Orthorhombic Zn3PAs from first principles

Zn3PAs was built from Zn3PSb (Pmm2; itself a randomly generated crystal) by replacing Sb by As.

VASP relaxed the cell in PBEsol, with PBE PAW potentials (P, Zn, As), a 450 eV cutoff, Gaussian smearing of 0.1 eV. A copy was also relaxed with the machine-learned potential MACE-MPA-0.

Computing times, on virtual CPUs of a shared server
Method | k-points | One run
PBEsol (VASP) | 9×9×6 | 83 s on 1 CPU
MACE-MPA-0 | n/a | under 1 s on 1 CPU
One run is the wall time to compute the 5-atom cell from scratch, at fixed geometry with those k-points, plus any analysis of its bands, orbitals and charges, which differs between methods.

The density of states is a broadened average over interpolated bands, and can be 20% or more from the value at the Fermi level itself. The formation energy's elemental references include orthorhombic P.

The crystal is orthorhombic (Pmm2). Its primitive cell in POSCAR format:
Zn3PAs
1.0
3.9459 0 0
0 4.02 0
0 0 5.8813
P Zn As
1 3 1
Direct
0 0.5 0.381
0.5 0.5 0.1308
0.5 0.5 0.6198
0 0 0.1412
0.5 0 0.8711

Property | PBEsol | MACE-MPA-0
Formation energy (eV/atom) | −0.078 | −0.112
Volume per atom (Å³) | 18.66 | 19.83
Bulk modulus (GPa) | n/a | 65
Density of states at E_F (states/eV per atom) | 0.12 | n/a

It has no band gap in PBEsol.

At 0 K, MACE-MPA-0 finds no imaginary vibration in a supercell of 40 atoms.